Relaxed structures from a DFT study of these cases:
- a 2-atom W cluster on bare β-Si3N4(0001)
- a single W adatom on bare β-Si3N4(0001)
- a 3-atom W cluster on bare β-Si3N4(0001)
- a 4-atom W cluster on bare β-Si3N4(0001)
- a 5-atom W cluster on bare β-Si3N4(0001)
- a 6-atom W cluster on bare β-Si3N4(0001)

They can include metastable forms and reference structures, such as a clean host or a free molecule. Learned potentials proposed many of the starting structures, and made any amorphous part.

A slab (H18N60Si45W4, net moment 2 μB), relaxed in PBEsol with the first 60 atoms held:
127
Lattice="13.1581 0 0 -6.5791 11.3953 0 0 0 25.8" pbc="T T F"
H 10.907 0.976 2
H 6.859 1.36 2
H 1.971 1.461 2
H 4.328 4.775 2
H 0.28 5.159 2
H 8.55 5.26 2
H -2.251 8.573 2
H 6.859 8.957 2
H 1.971 9.058 2
H 4.547 1.866 2.36
H -0.658 2.726 2.36
H 9.269 3.005 2.36
H -2.032 5.664 2.36
H 5.922 6.525 2.36
H 2.69 6.803 2.36
H 4.547 9.463 2.36
H -0.657 10.323 2.36
H -3.889 10.601 2.36
N 8.772 0 3.197
Si 10.487 0.212 3.197
Si 7.731 1.379 3.197
Si 1.52 2.207 3.197
N -0.204 2.392 3.197
N 4.609 2.426 3.197
N 8.752 2.779 3.197
N 2.193 3.798 3.197
Si 3.908 4.011 3.197
Si 1.152 5.177 3.197
Si 8.099 6.006 3.197
N -1.97 6.225 3.197
N 6.376 6.19 3.197
N 2.173 6.577 3.197
N -4.386 7.597 3.197
Si -2.672 7.809 3.197
Si 7.731 8.975 3.197
Si 1.52 9.804 3.197
N -0.204 9.989 3.197
N 4.609 10.023 3.197
N -4.406 10.375 3.197
N 4.386 0 4.649
N 10.985 1.02 4.649
N 1.97 1.372 4.649
N 6.782 1.406 4.649
Si 5.059 1.591 4.649
Si -1.152 2.42 4.649
Si 9.251 3.586 4.649
N -2.193 3.798 4.649
N 4.406 4.818 4.649
N 0.203 5.205 4.649
N 8.549 5.171 4.649
Si -1.52 5.39 4.649
Si 5.427 6.218 4.649
Si 2.672 7.384 4.649
N 4.386 7.597 4.649
N -2.173 8.617 4.649
N 1.97 8.969 4.649
N 6.782 9.003 4.649
Si 5.059 9.188 4.649
Si -1.152 10.017 4.649
Si -3.908 11.183 4.649
N -0.145 9.988 6.039
N 8.767 0.015 6.129
Si 10.49 0.209 6.089
Si 7.75 1.421 6.079
Si 1.506 2.226 6.098
N -0.223 2.375 6.114
N 4.621 2.404 6.128
N 8.73 2.84 6.127
N 2.198 3.814 6.141
Si 3.921 4.016 6.127
Si 1.151 5.202 6.091
Si 8.064 5.987 6.095
N -1.939 6.207 6.116
N 6.337 6.175 6.128
N 2.175 6.609 6.119
N 8.759 7.58 6.138
Si -2.674 7.765 6.099
Si 7.728 8.961 6.123
Si 1.58 9.801 6.107
N 4.634 10.022 6.136
N -4.383 10.357 6.063
Si -1.059 9.885 7.438
Si -3.879 11.209 7.45
N 10.812 1.131 7.485
N 2.043 1.383 7.505
N 0.186 5.084 7.544
N -2.181 8.623 7.513
N 6.776 1.38 7.553
Si 5.069 1.623 7.62
Si -1.209 2.44 7.565
N 4.401 4.767 7.617
N 8.602 5.228 7.569
N 1.966 8.992 7.597
N 6.863 9.072 7.625
Si 9.25 3.613 7.671
N -2.186 3.836 7.688
Si -1.54 5.464 7.7
Si 5.43 6.21 7.688
Si 2.681 7.373 7.658
N 4.403 7.641 7.666
Si 5.12 9.223 7.654
N -2.12 11.345 7.655
Si 7.926 1.432 8.808
Si 1.351 5.137 8.778
Si 7.982 6.261 8.795
N -0.207 2.006 8.941
N -4.066 10.303 8.898
Si 10.409 0.331 8.99
N 2.241 6.467 9.016
N -0.271 10.021 9.029
N 4.858 10.303 9.004
Si 1.56 1.981 9.113
N 4.453 2.318 9.102
N 8.787 2.769 9.07
Si 3.86 4.007 9.117
N 6.388 6.244 9.063
N -1.927 6.321 9.07
Si -2.594 7.836 9.127
Si 1.452 9.751 9.084
Si 7.768 9.118 9.158
N 2.131 11.377 9.25
N 2.096 3.675 9.27
N -4.368 7.664 9.288
W -2.085 10.47 9.616
W 12.678 0.304 9.789
W -4.704 11.355 10.506
W 4.067 1.149 10.67

A slab (H18N60Si45W4, net moment 2 μB), relaxed in rev-vdW-DF2 with the first 60 atoms held:
127
Lattice="13.1581 0 0 -6.5791 11.3953 0 0 0 25.8" pbc="T T F"
H 10.907 0.976 2
H 6.859 1.36 2
H 1.971 1.461 2
H 4.328 4.775 2
H 0.28 5.159 2
H 8.55 5.26 2
H -2.251 8.573 2
H 6.859 8.957 2
H 1.971 9.058 2
H 4.547 1.866 2.36
H -0.658 2.726 2.36
H 9.269 3.005 2.36
H -2.032 5.664 2.36
H 5.922 6.525 2.36
H 2.69 6.803 2.36
H 4.547 9.463 2.36
H -0.657 10.323 2.36
H -3.889 10.601 2.36
N 8.772 0 3.197
Si 10.487 0.212 3.197
Si 7.731 1.379 3.197
Si 1.52 2.207 3.197
N -0.204 2.392 3.197
N 4.609 2.426 3.197
N 8.752 2.779 3.197
N 2.193 3.798 3.197
Si 3.908 4.011 3.197
Si 1.152 5.177 3.197
Si 8.099 6.006 3.197
N -1.97 6.225 3.197
N 6.376 6.19 3.197
N 2.173 6.577 3.197
N -4.386 7.597 3.197
Si -2.672 7.809 3.197
Si 7.731 8.975 3.197
Si 1.52 9.804 3.197
N -0.204 9.989 3.197
N 4.609 10.023 3.197
N -4.406 10.375 3.197
N 4.386 0 4.649
N 10.985 1.02 4.649
N 1.97 1.372 4.649
N 6.782 1.406 4.649
Si 5.059 1.591 4.649
Si -1.152 2.42 4.649
Si 9.251 3.586 4.649
N -2.193 3.798 4.649
N 4.406 4.818 4.649
N 0.203 5.205 4.649
N 8.549 5.171 4.649
Si -1.52 5.39 4.649
Si 5.427 6.218 4.649
Si 2.672 7.384 4.649
N 4.386 7.597 4.649
N -2.173 8.617 4.649
N 1.97 8.969 4.649
N 6.782 9.003 4.649
Si 5.059 9.188 4.649
Si -1.152 10.017 4.649
Si -3.908 11.183 4.649
N -0.151 9.987 6.047
N 8.766 0.015 6.13
Si 10.492 0.209 6.095
Si 7.748 1.422 6.086
Si 1.504 2.221 6.106
N -0.226 2.372 6.121
N 4.619 2.401 6.134
N 8.73 2.842 6.133
N 2.197 3.81 6.142
Si 3.921 4.015 6.133
Si 1.151 5.202 6.097
Si 8.063 5.988 6.1
N -1.937 6.206 6.123
N 6.334 6.175 6.133
N 2.175 6.611 6.126
N 8.758 7.582 6.139
Si -2.673 7.765 6.105
Si 7.726 8.965 6.131
Si 1.576 9.802 6.111
N 4.637 10.022 6.142
N -4.383 10.362 6.072
Si -1.065 9.879 7.447
N 10.809 1.126 7.5
N 2.036 1.383 7.524
N -2.183 8.614 7.528
Si -3.886 11.207 7.468
N 6.778 1.384 7.565
Si 5.07 1.624 7.629
Si -1.213 2.435 7.575
N 4.398 4.765 7.628
N 0.194 5.085 7.556
N 8.597 5.234 7.579
N 1.964 9 7.608
N 6.864 9.074 7.641
Si 9.244 3.62 7.68
N -2.188 3.834 7.691
Si -1.532 5.459 7.71
Si 5.426 6.207 7.697
Si 2.676 7.381 7.67
N 4.401 7.641 7.675
Si 5.12 9.225 7.668
N -2.124 11.343 7.669
Si 7.901 1.452 8.848
Si 1.338 5.151 8.815
Si 7.978 6.242 8.829
N -4.074 10.312 8.928
Si 10.398 0.33 9.009
N -0.213 2.016 8.963
N 2.231 6.485 9.035
N -0.273 10.015 9.036
N 4.843 10.299 9.024
Si 1.553 1.997 9.131
N 4.467 2.318 9.12
N 8.778 2.785 9.087
Si 3.877 4.011 9.145
N 6.379 6.239 9.079
N -1.915 6.306 9.091
Si 1.452 9.75 9.108
Si -2.587 7.821 9.156
Si 7.764 9.112 9.186
N 2.102 3.688 9.288
N -4.368 7.652 9.303
N 2.117 11.389 9.265
W -2.082 10.464 9.651
W 12.663 0.312 9.832
W -4.7 11.374 10.554
W 4.091 1.153 10.716

A slab (H18N60Si45W4), relaxed in PBEsol with the first 60 atoms held:
127
Lattice="13.1581 0 0 -6.5791 11.3953 0 0 0 25.8" pbc="T T F"
H 10.907 0.976 2
H 6.859 1.36 2
H 1.971 1.461 2
H 4.328 4.775 2
H 0.28 5.159 2
H 8.55 5.26 2
H -2.251 8.573 2
H 6.859 8.957 2
H 1.971 9.058 2
H 4.547 1.866 2.36
H -0.658 2.726 2.36
H 9.269 3.005 2.36
H -2.032 5.664 2.36
H 5.922 6.525 2.36
H 2.69 6.803 2.36
H 4.547 9.463 2.36
H -0.657 10.323 2.36
H -3.889 10.601 2.36
N 8.772 0 3.197
Si 10.487 0.212 3.197
Si 7.731 1.379 3.197
Si 1.52 2.207 3.197
N -0.204 2.392 3.197
N 4.609 2.426 3.197
N 8.752 2.779 3.197
N 2.193 3.798 3.197
Si 3.908 4.011 3.197
Si 1.152 5.177 3.197
Si 8.099 6.006 3.197
N -1.97 6.225 3.197
N 6.376 6.19 3.197
N 2.173 6.577 3.197
N -4.386 7.597 3.197
Si -2.672 7.809 3.197
Si 7.731 8.975 3.197
Si 1.52 9.804 3.197
N -0.204 9.989 3.197
N 4.609 10.023 3.197
N -4.406 10.375 3.197
N 4.386 0 4.649
N 10.985 1.02 4.649
N 1.97 1.372 4.649
N 6.782 1.406 4.649
Si 5.059 1.591 4.649
Si -1.152 2.42 4.649
Si 9.251 3.586 4.649
N -2.193 3.798 4.649
N 4.406 4.818 4.649
N 0.203 5.205 4.649
N 8.549 5.171 4.649
Si -1.52 5.39 4.649
Si 5.427 6.218 4.649
Si 2.672 7.384 4.649
N 4.386 7.597 4.649
N -2.173 8.617 4.649
N 1.97 8.969 4.649
N 6.782 9.003 4.649
Si 5.059 9.188 4.649
Si -1.152 10.017 4.649
Si -3.908 11.183 4.649
Si 10.489 0.197 6.077
Si 7.727 1.398 6.12
Si 1.504 2.213 6.077
N -0.222 2.352 6.113
N 4.629 2.418 6.107
N 8.749 2.8 6.107
N 2.195 3.81 6.14
Si 3.926 4.005 6.12
Si 1.165 5.207 6.082
Si 8.084 5.993 6.12
N -1.926 6.212 6.121
N 6.359 6.177 6.107
N 2.162 6.621 6.121
N -4.377 7.59 6.14
Si -2.653 7.783 6.082
Si 7.743 8.986 6.077
Si 1.487 9.801 6.082
N -0.236 9.957 6.121
N 4.654 10.027 6.113
N -4.432 10.412 6.113
N 2.182 11.391 6.141
N 10.886 1.05 7.547
N 2.045 1.442 7.547
N 6.806 8.903 7.547
N 6.788 1.38 7.586
Si 5.043 1.542 7.565
Si -1.145 2.392 7.639
Si 9.301 3.597 7.565
N -2.159 3.796 7.585
N 4.38 4.826 7.586
N 0.239 5.149 7.561
N 8.568 5.189 7.586
Si -1.492 5.387 7.645
Si 5.393 6.256 7.565
Si 2.66 7.41 7.645
N 4.371 7.628 7.585
N -2.239 8.614 7.561
N 2 9.028 7.561
Si 5.079 9.208 7.639
Si -1.168 9.994 7.645
Si -3.935 11.19 7.639
N -2.213 11.367 7.585
Si 1.355 2.4 8.776
Si 1.387 5.257 8.813
Si -2.719 7.566 8.813
Si -5.179 9.022 8.776
Si 1.333 9.967 8.813
Si 3.823 11.369 8.776
N 4.512 2.376 8.981
N 8.844 2.72 8.981
N 6.38 6.3 8.981
Si 7.678 1.415 9.121
N -0.233 2.368 9.055
Si 3.965 4.038 9.121
Si 8.094 5.943 9.122
N -1.957 6.167 9.072
N 2.217 6.617 9.072
N -0.26 10.007 9.072
N 4.645 10.01 9.055
N -4.413 10.413 9.055
N 2.188 3.813 9.302
N -4.371 7.593 9.302
N 2.182 11.384 9.302
W 5.808 2.578 10.459
W 8.021 3.741 10.459
W 5.907 5.076 10.459
W 6.579 3.798 12.48

A slab (H18N60Si45W4), relaxed in rev-vdW-DF2 with the first 60 atoms held:
127
Lattice="13.1581 0 0 -6.5791 11.3953 0 0 0 25.8" pbc="T T F"
H 10.907 0.976 2
H 6.859 1.36 2
H 1.971 1.461 2
H 4.328 4.775 2
H 0.28 5.159 2
H 8.55 5.26 2
H -2.251 8.573 2
H 6.859 8.957 2
H 1.971 9.058 2
H 4.547 1.866 2.36
H -0.658 2.726 2.36
H 9.269 3.005 2.36
H -2.032 5.664 2.36
H 5.922 6.525 2.36
H 2.69 6.803 2.36
H 4.547 9.463 2.36
H -0.657 10.323 2.36
H -3.889 10.601 2.36
N 8.772 0 3.197
Si 10.487 0.212 3.197
Si 7.731 1.379 3.197
Si 1.52 2.207 3.197
N -0.204 2.392 3.197
N 4.609 2.426 3.197
N 8.752 2.779 3.197
N 2.193 3.798 3.197
Si 3.908 4.011 3.197
Si 1.152 5.177 3.197
Si 8.099 6.006 3.197
N -1.97 6.225 3.197
N 6.376 6.19 3.197
N 2.173 6.577 3.197
N -4.386 7.597 3.197
Si -2.672 7.809 3.197
Si 7.731 8.975 3.197
Si 1.52 9.804 3.197
N -0.204 9.989 3.197
N 4.609 10.023 3.197
N -4.406 10.375 3.197
N 4.386 0 4.649
N 10.985 1.02 4.649
N 1.97 1.372 4.649
N 6.782 1.406 4.649
Si 5.059 1.591 4.649
Si -1.152 2.42 4.649
Si 9.251 3.586 4.649
N -2.193 3.798 4.649
N 4.406 4.818 4.649
N 0.203 5.205 4.649
N 8.549 5.171 4.649
Si -1.52 5.39 4.649
Si 5.427 6.218 4.649
Si 2.672 7.384 4.649
N 4.386 7.597 4.649
N -2.173 8.617 4.649
N 1.97 8.969 4.649
N 6.782 9.003 4.649
Si 5.059 9.188 4.649
Si -1.152 10.017 4.649
Si -3.908 11.183 4.649
Si 10.49 0.196 6.083
Si 7.726 1.4 6.126
Si 1.503 2.213 6.083
N -0.225 2.352 6.12
N 4.63 2.417 6.114
N 8.75 2.802 6.113
N 2.195 3.811 6.14
Si 3.928 4.005 6.126
Si 1.165 5.208 6.088
Si 8.083 5.991 6.126
N -1.926 6.21 6.127
N 6.357 6.177 6.114
N 2.163 6.623 6.127
N -4.377 7.589 6.14
Si -2.652 7.783 6.088
Si 7.744 8.987 6.083
Si 1.486 9.8 6.088
N -0.238 9.958 6.127
N 4.654 10.024 6.12
N -4.43 10.414 6.12
N 2.181 11.391 6.141
N 10.886 1.041 7.561
N 2.038 1.447 7.561
N 6.792 1.382 7.599
Si 5.048 1.546 7.578
Si 9.295 3.598 7.578
N -2.161 3.795 7.595
N 4.38 4.822 7.599
N 0.242 5.152 7.572
N 8.565 5.192 7.599
Si 5.394 6.251 7.578
N 4.373 7.626 7.595
N -2.239 8.61 7.572
N 6.813 8.907 7.561
N 1.997 9.029 7.572
N -2.212 11.369 7.595
Si -1.15 2.387 7.65
Si -1.489 5.386 7.655
Si 2.659 7.413 7.655
Si 5.087 9.206 7.65
Si -1.17 9.992 7.655
Si -3.937 11.198 7.65
Si 1.35 2.384 8.812
Si 1.369 5.264 8.846
Si -2.705 7.578 8.846
Si -5.19 9.034 8.812
Si 1.336 9.949 8.846
Si 3.839 11.373 8.812
N 4.523 2.378 9.002
N 8.837 2.728 9.002
N 6.377 6.289 9.002
Si 7.683 1.413 9.139
N -0.243 2.365 9.074
Si 3.961 4.035 9.139
Si 8.093 5.947 9.139
N -1.955 6.167 9.086
N 2.216 6.619 9.086
N -0.261 10.005 9.086
N 4.652 10.003 9.073
N -4.41 10.423 9.073
N 2.181 3.813 9.316
N -4.368 7.601 9.316
N 2.187 11.378 9.316
W 5.81 2.567 10.509
W 8.03 3.748 10.509
W 5.897 5.08 10.509
W 6.579 3.798 12.542

A slab (H18N60Si45W5, net moment 4 μB), relaxed in r2SCAN+rVV10 with the first 60 atoms held:
128
Lattice="13.1581 0 0 -6.5791 11.3953 0 0 0 25.8" pbc="T T F"
H 10.907 0.976 2
H 6.859 1.36 2
H 1.971 1.461 2
H 4.328 4.775 2
H 0.28 5.159 2
H 8.55 5.26 2
H -2.251 8.573 2
H 6.859 8.957 2
H 1.971 9.058 2
H 4.547 1.866 2.36
H -0.658 2.726 2.36
H 9.269 3.005 2.36
H -2.032 5.664 2.36
H 5.922 6.525 2.36
H 2.69 6.803 2.36
H 4.547 9.463 2.36
H -0.657 10.323 2.36
H -3.889 10.601 2.36
N 8.772 0 3.197
Si 10.487 0.212 3.197
Si 7.731 1.379 3.197
Si 1.52 2.207 3.197
N -0.204 2.392 3.197
N 4.609 2.426 3.197
N 8.752 2.779 3.197
N 2.193 3.798 3.197
Si 3.908 4.011 3.197
Si 1.152 5.177 3.197
Si 8.099 6.006 3.197
N -1.97 6.225 3.197
N 6.376 6.19 3.197
N 2.173 6.577 3.197
N -4.386 7.597 3.197
Si -2.672 7.809 3.197
Si 7.731 8.975 3.197
Si 1.52 9.804 3.197
N -0.204 9.989 3.197
N 4.609 10.023 3.197
N -4.406 10.375 3.197
N 4.386 0 4.649
N 10.985 1.02 4.649
N 1.97 1.372 4.649
N 6.782 1.406 4.649
Si 5.059 1.591 4.649
Si -1.152 2.42 4.649
Si 9.251 3.586 4.649
N -2.193 3.798 4.649
N 4.406 4.818 4.649
N 0.203 5.205 4.649
N 8.549 5.171 4.649
Si -1.52 5.39 4.649
Si 5.427 6.218 4.649
Si 2.672 7.384 4.649
N 4.386 7.597 4.649
N -2.173 8.617 4.649
N 1.97 8.969 4.649
N 6.782 9.003 4.649
Si 5.059 9.188 4.649
Si -1.152 10.017 4.649
Si -3.908 11.183 4.649
N 8.741 2.727 6.039
Si 10.508 0.17 6.073
Si 7.713 1.326 6.099
Si 1.5 2.198 6.119
N -0.242 2.391 6.129
N 4.65 2.425 6.107
N 2.197 3.785 6.126
Si 3.925 3.998 6.081
Si 1.184 5.188 6.087
Si 8.062 6.021 6.099
N -1.98 6.214 6.069
N 6.349 6.162 6.111
N 2.182 6.596 6.1
N -4.381 7.606 6.128
Si -2.671 7.811 6.108
Si 7.744 9.003 6.076
Si 1.505 9.781 6.117
N -0.221 9.991 6.11
N 4.658 10.005 6.121
N -4.407 10.41 6.11
N 2.207 11.369 6.135
Si 9.115 3.566 7.437
N 4.305 4.87 7.539
N 0.204 5.176 7.508
N 8.564 5.164 7.515
Si -1.48 5.37 7.457
N 6.824 8.927 7.542
N 4.369 0.025 7.582
N 10.94 1.019 7.557
N 1.894 1.394 7.599
N 6.831 1.41 7.587
Si 5.076 1.616 7.641
Si -1.148 2.372 7.617
Si 2.717 7.4 7.568
N 4.417 7.58 7.627
N -2.144 8.557 7.591
N 1.998 8.985 7.563
Si 5.107 9.163 7.648
Si -1.202 10.043 7.563
Si -3.937 11.206 7.649
N 10.908 3.781 7.654
Si 5.476 6.191 7.679
Si 3.784 3.822 8.767
Si -5.161 8.964 8.774
Si 3.842 11.341 8.787
N -2.119 6.037 8.903
N 4.546 2.428 9.007
N 8.875 2.795 9.011
N 6.421 6.111 9.04
N 2.083 6.619 8.966
N 4.66 9.987 9.043
N -0.184 10.072 8.961
N -4.341 10.328 9.021
Si 7.779 1.417 9.063
Si 1.486 2.198 9.104
N -0.244 2.543 9.082
Si 1.039 5.225 9.067
Si 8.055 5.927 9.107
Si -2.622 7.729 9.102
Si 1.52 9.702 9.094
N 2.144 3.856 9.234
N -4.359 7.551 9.238
N 2.214 11.369 9.242
W 10.141 4.195 9.627
W -0.646 8.81 10.349
W -0.88 5.987 10.531
W 1.264 7.488 10.536
W -1.011 3.52 10.691

A slab (H18N60Si45W5, net moment 2 μB), relaxed in r2SCAN+rVV10 with the first 60 atoms held:
128
Lattice="13.1581 0 0 -6.5791 11.3953 0 0 0 25.8" pbc="T T F"
H 10.907 0.976 2
H 6.859 1.36 2
H 1.971 1.461 2
H 4.328 4.775 2
H 0.28 5.159 2
H 8.55 5.26 2
H -2.251 8.573 2
H 6.859 8.957 2
H 1.971 9.058 2
H 4.547 1.866 2.36
H -0.658 2.726 2.36
H 9.269 3.005 2.36
H -2.032 5.664 2.36
H 5.922 6.525 2.36
H 2.69 6.803 2.36
H 4.547 9.463 2.36
H -0.657 10.323 2.36
H -3.889 10.601 2.36
N 8.772 0 3.197
Si 10.487 0.212 3.197
Si 7.731 1.379 3.197
Si 1.52 2.207 3.197
N -0.204 2.392 3.197
N 4.609 2.426 3.197
N 8.752 2.779 3.197
N 2.193 3.798 3.197
Si 3.908 4.011 3.197
Si 1.152 5.177 3.197
Si 8.099 6.006 3.197
N -1.97 6.225 3.197
N 6.376 6.19 3.197
N 2.173 6.577 3.197
N -4.386 7.597 3.197
Si -2.672 7.809 3.197
Si 7.731 8.975 3.197
Si 1.52 9.804 3.197
N -0.204 9.989 3.197
N 4.609 10.023 3.197
N -4.406 10.375 3.197
N 4.386 0 4.649
N 10.985 1.02 4.649
N 1.97 1.372 4.649
N 6.782 1.406 4.649
Si 5.059 1.591 4.649
Si -1.152 2.42 4.649
Si 9.251 3.586 4.649
N -2.193 3.798 4.649
N 4.406 4.818 4.649
N 0.203 5.205 4.649
N 8.549 5.171 4.649
Si -1.52 5.39 4.649
Si 5.427 6.218 4.649
Si 2.672 7.384 4.649
N 4.386 7.597 4.649
N -2.173 8.617 4.649
N 1.97 8.969 4.649
N 6.782 9.003 4.649
Si 5.059 9.188 4.649
Si -1.152 10.017 4.649
Si -3.908 11.183 4.649
N 8.741 2.727 6.04
Si 10.507 0.17 6.073
Si 7.712 1.326 6.101
Si 1.5 2.198 6.118
N -0.243 2.392 6.131
N 4.651 2.425 6.108
N 2.198 3.785 6.125
Si 3.926 3.998 6.081
Si 1.185 5.188 6.086
Si 8.062 6.022 6.098
N -1.979 6.215 6.068
N 6.349 6.163 6.11
N 2.182 6.596 6.1
N -4.382 7.607 6.128
Si -2.672 7.812 6.109
Si 7.744 9.004 6.076
Si 1.505 9.781 6.117
N -0.221 9.99 6.109
N 4.658 10.005 6.121
N -4.407 10.41 6.11
N 2.206 11.37 6.135
Si 9.114 3.568 7.438
N 4.306 4.871 7.539
N 0.204 5.174 7.507
N 8.565 5.166 7.512
Si -1.48 5.37 7.457
N 6.823 8.928 7.543
N 4.37 0.024 7.583
N 10.94 1.018 7.557
N 1.895 1.394 7.598
N 6.831 1.407 7.589
Si 5.076 1.615 7.642
Si -1.149 2.371 7.621
Si 2.718 7.4 7.567
N 4.418 7.58 7.627
N -2.146 8.558 7.592
N 1.999 8.985 7.563
Si 5.106 9.163 7.649
Si -1.202 10.041 7.563
Si -3.936 11.205 7.649
N 10.908 3.782 7.656
Si 5.477 6.191 7.679
Si 3.784 3.822 8.766
Si -5.162 8.964 8.774
Si 3.84 11.342 8.788
N -2.12 6.039 8.901
N 4.544 2.426 9.007
N 8.87 2.8 9.013
N 6.42 6.11 9.04
N 2.085 6.619 8.965
N 4.655 9.986 9.045
N -0.184 10.064 8.96
N -4.341 10.328 9.021
Si 7.778 1.42 9.067
Si 1.489 2.197 9.104
N -0.247 2.53 9.093
Si 1.04 5.226 9.064
Si 8.056 5.925 9.105
Si -2.623 7.731 9.103
Si 1.522 9.703 9.094
N 2.143 3.856 9.23
N -4.36 7.551 9.239
N 2.213 11.371 9.247
W 10.141 4.198 9.629
W -0.641 8.804 10.354
W -0.879 5.99 10.524
W 1.269 7.484 10.538
W -1.018 3.513 10.69

A slab (H18N60Si45W5), relaxed in r2SCAN+rVV10 with the first 60 atoms held:
128
Lattice="13.1581 0 0 -6.5791 11.3953 0 0 0 25.8" pbc="T T F"
H 10.907 0.976 2
H 6.859 1.36 2
H 1.971 1.461 2
H 4.328 4.775 2
H 0.28 5.159 2
H 8.55 5.26 2
H -2.251 8.573 2
H 6.859 8.957 2
H 1.971 9.058 2
H 4.547 1.866 2.36
H -0.658 2.726 2.36
H 9.269 3.005 2.36
H -2.032 5.664 2.36
H 5.922 6.525 2.36
H 2.69 6.803 2.36
H 4.547 9.463 2.36
H -0.657 10.323 2.36
H -3.889 10.601 2.36
N 8.772 0 3.197
Si 10.487 0.212 3.197
Si 7.731 1.379 3.197
Si 1.52 2.207 3.197
N -0.204 2.392 3.197
N 4.609 2.426 3.197
N 8.752 2.779 3.197
N 2.193 3.798 3.197
Si 3.908 4.011 3.197
Si 1.152 5.177 3.197
Si 8.099 6.006 3.197
N -1.97 6.225 3.197
N 6.376 6.19 3.197
N 2.173 6.577 3.197
N -4.386 7.597 3.197
Si -2.672 7.809 3.197
Si 7.731 8.975 3.197
Si 1.52 9.804 3.197
N -0.204 9.989 3.197
N 4.609 10.023 3.197
N -4.406 10.375 3.197
N 4.386 0 4.649
N 10.985 1.02 4.649
N 1.97 1.372 4.649
N 6.782 1.406 4.649
Si 5.059 1.591 4.649
Si -1.152 2.42 4.649
Si 9.251 3.586 4.649
N -2.193 3.798 4.649
N 4.406 4.818 4.649
N 0.203 5.205 4.649
N 8.549 5.171 4.649
Si -1.52 5.39 4.649
Si 5.427 6.218 4.649
Si 2.672 7.384 4.649
N 4.386 7.597 4.649
N -2.173 8.617 4.649
N 1.97 8.969 4.649
N 6.782 9.003 4.649
Si 5.059 9.188 4.649
Si -1.152 10.017 4.649
Si -3.908 11.183 4.649
Si 10.477 0.197 6.072
Si 7.734 1.411 6.107
Si 1.512 2.224 6.072
N -0.218 2.357 6.107
N 4.595 2.399 6.089
N 8.783 2.78 6.089
N 2.203 3.826 6.139
Si 3.934 3.992 6.108
Si 1.167 5.215 6.079
Si 8.069 5.993 6.107
N -1.932 6.202 6.12
N 6.359 6.216 6.089
N 2.174 6.621 6.12
N -4.368 7.575 6.139
Si -2.647 7.778 6.079
Si 7.749 8.974 6.072
Si 1.48 9.799 6.079
N -0.242 9.968 6.12
N 4.647 10.028 6.107
N -4.43 10.406 6.108
N 2.164 11.39 6.14
N 10.869 1.055 7.538
N 2.059 1.456 7.539
N 6.81 8.884 7.539
Si 5.022 1.55 7.564
N 6.779 1.555 7.562
Si -1.15 2.382 7.628
Si 9.305 3.574 7.564
N -2.165 3.788 7.603
N 4.536 4.747 7.562
N 0.24 5.148 7.556
N 8.421 5.094 7.562
Si -1.488 5.379 7.643
Si 5.41 6.272 7.564
Si 2.665 7.418 7.643
N 4.381 7.627 7.603
N -2.24 8.613 7.556
N 2.001 9.029 7.556
Si 5.092 9.208 7.628
Si -1.177 9.995 7.643
Si -3.942 11.2 7.629
N -2.217 11.376 7.604
W 6.579 3.799 8.422
Si 1.345 2.38 8.772
Si 1.396 5.226 8.803
Si -2.751 7.574 8.803
Si -5.191 9.04 8.773
Si 1.355 9.992 8.802
Si 3.846 11.37 8.773
N 4.754 2.528 8.939
N 8.592 2.853 8.939
N 6.392 6.015 8.938
N -0.237 2.327 9.028
N -1.995 6.175 9.03
N 2.229 6.58 9.03
N -0.233 10.037 9.03
N 4.683 10.027 9.028
N -4.447 10.438 9.028
Si 7.643 1.428 9.237
Si 3.994 4.062 9.237
Si 8.1 5.905 9.238
N 8.79 0.005 9.26
N 2.188 3.781 9.26
N 8.76 7.61 9.26
W 5.961 2.408 10.735
W 8.092 3.959 10.736
W 5.683 5.03 10.735
W 6.578 3.799 12.628
